Relaxed structures from a DFT study of CH3CH2CH2CH2 adsorbed on Al-terminated θ-CuAl2(001)

They can include metastable forms and reference structures, such as a clean host or a free molecule. Learned potentials proposed many of the starting structures, and made any amorphous part.

A slab (Al64C4Cu24H9), relaxed in rev-vdW-DF2 with the first 48 atoms held:
101
Lattice="12.0884 0 0 0 12.0884 0 0 0 25" pbc="T T F"
Al 3.979 0.957 6
Al 10.023 0.957 6
Al 0.957 2.065 6
Al 7.001 2.065 6
Al 5.088 3.979 6
Al 11.132 3.979 6
Al 2.065 5.088 6
Al 8.11 5.088 6
Al 3.979 7.001 6
Al 10.023 7.001 6
Al 0.957 8.11 6
Al 7.001 8.11 6
Al 5.088 10.023 6
Al 11.132 10.023 6
Al 2.065 11.132 6
Al 8.11 11.132 6
Cu 0 0 7.218
Cu 6.044 0 7.218
Cu 3.022 3.022 7.218
Cu 9.066 3.022 7.218
Cu 0 6.044 7.218
Cu 6.044 6.044 7.218
Cu 3.022 9.066 7.218
Cu 9.066 9.066 7.218
Al 2.065 0.957 8.435
Al 8.11 0.957 8.435
Al 5.088 2.065 8.435
Al 11.132 2.065 8.435
Al 0.957 3.979 8.435
Al 7.001 3.979 8.435
Al 3.979 5.088 8.435
Al 10.023 5.088 8.435
Al 2.065 7.001 8.435
Al 8.11 7.001 8.435
Al 5.088 8.11 8.435
Al 11.132 8.11 8.435
Al 0.957 10.023 8.435
Al 7.001 10.023 8.435
Al 3.979 11.132 8.435
Al 10.023 11.132 8.435
Cu 0 0 9.653
Cu 6.044 0 9.653
Cu 3.022 3.022 9.653
Cu 9.066 3.022 9.653
Cu 0 6.044 9.653
Cu 6.044 6.044 9.653
Cu 3.022 9.066 9.653
Cu 9.066 9.066 9.653
Al 3.97 0.944 10.816
Al 10.017 0.955 10.806
Al 0.94 2.081 10.811
Al 6.996 2.088 10.815
Al 5.104 3.977 10.819
Al 2.068 5.093 10.811
Al 8.112 5.117 10.784
Al 3.962 6.985 10.8
Al 9.998 6.998 10.774
Al 0.932 8.113 10.812
Al 5.119 9.986 10.788
Al 11.132 10.001 10.815
Al 2.077 11.139 10.822
Al 8.125 11.148 10.804
Al 11.126 3.983 10.85
Al 7.029 8.075 10.888
Cu 6.051 0.02 12.118
Cu 3.03 3.02 12.123
Cu 9.078 3.052 12.132
Cu 12.067 6.03 12.127
Cu 6.06 6.067 12.145
Cu 2.993 9.063 12.117
Cu 9.036 9.052 12.144
Cu 0.01 12.075 12.123
Al 9.81 5.314 13.007
Al 2.116 0.911 13.09
Al 8.152 0.948 13.097
Al 5.141 2.122 13.09
Al 11.165 2.078 13.108
Al 0.929 3.934 13.102
Al 6.994 3.986 13.106
Al 3.95 5.12 13.096
Al 2.075 6.962 13.097
Al 11.087 8.083 13.126
Al 5.065 8.154 13.076
Al 0.87 9.938 13.082
Al 6.925 10.016 13.061
Al 3.973 11.138 13.098
Al 9.996 11.169 13.08
Al 7.887 7.216 13.566
H 8.655 9.816 15.371
C 7.751 7.242 15.581
H 7.677 6.171 15.845
H 9.894 7.62 15.785
H 6.808 7.709 15.915
C 8.944 7.888 16.297
H 10.979 9.848 16.34
C 8.846 9.411 16.384
H 7.96 9.68 16.985
C 10.095 10.069 16.962
H 9.99 11.163 17.016
H 9.049 7.484 17.322
H 10.306 9.701 17.978

A slab (Al64C4Cu24H9), relaxed in rev-vdW-DF2 with the first 48 atoms held:
101
Lattice="12.0884 0 0 0 12.0884 0 0 0 25" pbc="T T F"
Al 3.979 0.957 6
Al 10.023 0.957 6
Al 0.957 2.065 6
Al 7.001 2.065 6
Al 5.088 3.979 6
Al 11.132 3.979 6
Al 2.065 5.088 6
Al 8.11 5.088 6
Al 3.979 7.001 6
Al 10.023 7.001 6
Al 0.957 8.11 6
Al 7.001 8.11 6
Al 5.088 10.023 6
Al 11.132 10.023 6
Al 2.065 11.132 6
Al 8.11 11.132 6
Cu 0 0 7.218
Cu 6.044 0 7.218
Cu 3.022 3.022 7.218
Cu 9.066 3.022 7.218
Cu 0 6.044 7.218
Cu 6.044 6.044 7.218
Cu 3.022 9.066 7.218
Cu 9.066 9.066 7.218
Al 2.065 0.957 8.435
Al 8.11 0.957 8.435
Al 5.088 2.065 8.435
Al 11.132 2.065 8.435
Al 0.957 3.979 8.435
Al 7.001 3.979 8.435
Al 3.979 5.088 8.435
Al 10.023 5.088 8.435
Al 2.065 7.001 8.435
Al 8.11 7.001 8.435
Al 5.088 8.11 8.435
Al 11.132 8.11 8.435
Al 0.957 10.023 8.435
Al 7.001 10.023 8.435
Al 3.979 11.132 8.435
Al 10.023 11.132 8.435
Cu 0 0 9.653
Cu 6.044 0 9.653
Cu 3.022 3.022 9.653
Cu 9.066 3.022 9.653
Cu 0 6.044 9.653
Cu 6.044 6.044 9.653
Cu 3.022 9.066 9.653
Cu 9.066 9.066 9.653
Al 10.011 0.943 10.805
Al 3.955 0.957 10.779
Al 6.977 2.07 10.815
Al 11.165 3.942 10.787
Al 5.086 3.962 10.821
Al 2.083 5.107 10.8
Al 8.12 5.096 10.821
Al 3.974 7.002 10.812
Al 10.013 6.989 10.817
Al 0.949 8.132 10.806
Al 6.982 8.127 10.811
Al 11.148 10.021 10.814
Al 8.114 11.14 10.808
Al 2.073 11.164 10.78
Al 0.992 2.033 10.895
Al 5.081 10.031 10.851
Cu 0.024 0.027 12.148
Cu 2.996 3.013 12.143
Cu 9.042 3.018 12.119
Cu 6.048 6.034 12.127
Cu 0.003 6.068 12.113
Cu 3.034 9.097 12.131
Cu 9.072 9.063 12.122
Cu 6.023 12.078 12.128
Al 3.767 11.353 13.01
Al 8.125 0.913 13.095
Al 5.052 2.05 13.124
Al 11.126 2.122 13.074
Al 6.923 3.904 13.085
Al 0.893 3.986 13.062
Al 3.94 5.125 13.095
Al 10.018 5.093 13.097
Al 2.098 7 13.096
Al 8.159 6.954 13.089
Al 5.127 8.133 13.105
Al 11.182 8.166 13.091
Al 0.945 10.024 13.085
Al 6.98 9.988 13.105
Al 10 11.161 13.091
Al 1.886 1.165 13.578
H 0.959 10.935 15.42
C 1.671 1.477 15.568
H 11.641 0.97 15.684
H 1.617 2.569 15.723
H 2.619 1.149 16.035
H 10.669 10.789 16.239
C 0.489 0.784 16.253
C 0.674 11.364 16.407
C 11.523 10.643 16.923
H 11.69 9.56 17.019
H 1.538 11.167 17.065
H 0.31 1.216 17.256
H 11.222 11.029 17.909

A slab (Al64C4Cu24H9), relaxed in rev-vdW-DF2 with the first 48 atoms held:
101
Lattice="12.0884 0 0 0 12.0884 0 0 0 25" pbc="T T F"
Al 3.979 0.957 6
Al 10.023 0.957 6
Al 0.957 2.065 6
Al 7.001 2.065 6
Al 5.088 3.979 6
Al 11.132 3.979 6
Al 2.065 5.088 6
Al 8.11 5.088 6
Al 3.979 7.001 6
Al 10.023 7.001 6
Al 0.957 8.11 6
Al 7.001 8.11 6
Al 5.088 10.023 6
Al 11.132 10.023 6
Al 2.065 11.132 6
Al 8.11 11.132 6
Cu 0 0 7.218
Cu 6.044 0 7.218
Cu 3.022 3.022 7.218
Cu 9.066 3.022 7.218
Cu 0 6.044 7.218
Cu 6.044 6.044 7.218
Cu 3.022 9.066 7.218
Cu 9.066 9.066 7.218
Al 2.065 0.957 8.435
Al 8.11 0.957 8.435
Al 5.088 2.065 8.435
Al 11.132 2.065 8.435
Al 0.957 3.979 8.435
Al 7.001 3.979 8.435
Al 3.979 5.088 8.435
Al 10.023 5.088 8.435
Al 2.065 7.001 8.435
Al 8.11 7.001 8.435
Al 5.088 8.11 8.435
Al 11.132 8.11 8.435
Al 0.957 10.023 8.435
Al 7.001 10.023 8.435
Al 3.979 11.132 8.435
Al 10.023 11.132 8.435
Cu 0 0 9.653
Cu 6.044 0 9.653
Cu 3.022 3.022 9.653
Cu 9.066 3.022 9.653
Cu 0 6.044 9.653
Cu 6.044 6.044 9.653
Cu 3.022 9.066 9.653
Cu 9.066 9.066 9.653
Al 3.976 0.927 10.784
Al 10.021 0.951 10.811
Al 6.984 2.067 10.819
Al 5.092 3.956 10.815
Al 11.149 3.963 10.811
Al 2.072 5.089 10.806
Al 8.119 5.101 10.816
Al 3.963 6.984 10.804
Al 10.012 6.994 10.823
Al 0.956 8.132 10.815
Al 6.97 8.146 10.787
Al 11.156 10.02 10.812
Al 2.091 11.134 10.774
Al 8.127 11.148 10.8
Al 0.962 2.061 10.85
Al 5.06 10.057 10.887
Cu 0.021 0.014 12.127
Cu 3.01 2.991 12.132
Cu 9.059 3.024 12.123
Cu 6.037 6.024 12.118
Cu 12.078 6.058 12.123
Cu 3.054 9.079 12.144
Cu 9.096 9.069 12.117
Cu 6.028 12.065 12.145
Al 2.279 0.728 13.007
Al 8.138 0.924 13.097
Al 5.095 2.058 13.106
Al 11.16 2.111 13.102
Al 6.948 3.922 13.091
Al 0.924 3.967 13.108
Al 3.936 5.095 13.097
Al 9.972 5.134 13.09
Al 2.093 6.962 13.079
Al 8.115 6.995 13.098
Al 5.166 8.118 13.058
Al 11.22 8.195 13.082
Al 7.025 9.979 13.077
Al 1.004 10.05 13.127
Al 10.013 11.171 13.097
Al 4.203 10.916 13.566
H 3.523 8.282 15.359
C 4.339 10.881 15.581
H 2.208 10.437 15.778
H 5.295 10.44 15.912
H 4.382 11.952 15.852
H 1.191 8.175 16.302
C 3.165 10.196 16.292
C 3.309 8.677 16.373
C 2.075 7.976 16.932
H 2.213 6.886 16.981
H 4.197 8.431 16.982
H 3.045 10.592 17.318
H 1.841 8.332 17.948

A slab (Al64C4Cu24H9), relaxed in rev-vdW-DF2 with the first 48 atoms held:
101
Lattice="12.0884 0 0 0 12.0884 0 0 0 25" pbc="T T F"
Al 3.979 0.957 6
Al 10.023 0.957 6
Al 0.957 2.065 6
Al 7.001 2.065 6
Al 5.088 3.979 6
Al 11.132 3.979 6
Al 2.065 5.088 6
Al 8.11 5.088 6
Al 3.979 7.001 6
Al 10.023 7.001 6
Al 0.957 8.11 6
Al 7.001 8.11 6
Al 5.088 10.023 6
Al 11.132 10.023 6
Al 2.065 11.132 6
Al 8.11 11.132 6
Cu 0 0 7.218
Cu 6.044 0 7.218
Cu 3.022 3.022 7.218
Cu 9.066 3.022 7.218
Cu 0 6.044 7.218
Cu 6.044 6.044 7.218
Cu 3.022 9.066 7.218
Cu 9.066 9.066 7.218
Al 2.065 0.957 8.435
Al 8.11 0.957 8.435
Al 5.088 2.065 8.435
Al 11.132 2.065 8.435
Al 0.957 3.979 8.435
Al 7.001 3.979 8.435
Al 3.979 5.088 8.435
Al 10.023 5.088 8.435
Al 2.065 7.001 8.435
Al 8.11 7.001 8.435
Al 5.088 8.11 8.435
Al 11.132 8.11 8.435
Al 0.957 10.023 8.435
Al 7.001 10.023 8.435
Al 3.979 11.132 8.435
Al 10.023 11.132 8.435
Cu 0 0 9.653
Cu 6.044 0 9.653
Cu 3.022 3.022 9.653
Cu 9.066 3.022 9.653
Cu 0 6.044 9.653
Cu 6.044 6.044 9.653
Cu 3.022 9.066 9.653
Cu 9.066 9.066 9.653
Al 3.975 0.931 10.815
Al 10.004 0.939 10.811
Al 0.948 2.079 10.821
Al 6.996 2.066 10.81
Al 5.106 3.961 10.798
Al 11.145 3.971 10.817
Al 2.105 5.119 10.779
Al 8.111 5.103 10.818
Al 9.999 6.997 10.815
Al 0.932 8.134 10.796
Al 6.973 8.112 10.777
Al 5.088 9.997 10.772
Al 11.129 10.022 10.812
Al 2.081 11.132 10.817
Al 4.015 7.033 10.878
Al 8.101 11.123 10.857
Cu 0.007 0.011 12.124
Cu 3.028 2.993 12.118
Cu 9.07 3.03 12.123
Cu 6.019 6.065 12.145
Cu 12.065 6.055 12.118
Cu 3.031 9.038 12.139
Cu 9.03 9.079 12.135
Cu 6.054 12.057 12.133
Al 2.073 6.929 13.027
Al 6.745 9.774 13.009
Al 2.135 0.88 13.085
Al 8.148 0.934 13.106
Al 5.137 2.08 13.092
Al 11.183 2.122 13.088
Al 0.957 3.981 13.097
Al 6.975 3.96 13.101
Al 3.93 5.07 13.06
Al 9.967 5.141 13.093
Al 8.1 6.992 13.106
Al 11.141 8.16 13.095
Al 0.928 10.003 13.098
Al 3.986 11.095 13.12
Al 10.003 11.17 13.11
Al 4.825 7.872 13.596
H 2.083 7.578 15.355
C 4.807 7.68 15.608
H 3.826 5.744 15.813
H 5.85 7.385 15.83
H 4.697 8.705 16.011
H 1.368 5.348 16.29
C 3.832 6.734 16.316
C 2.401 7.261 16.376
C 1.397 6.252 16.921
H 0.379 6.668 16.956
H 2.38 8.193 16.969
H 4.169 6.533 17.35
H 1.668 5.935 17.94
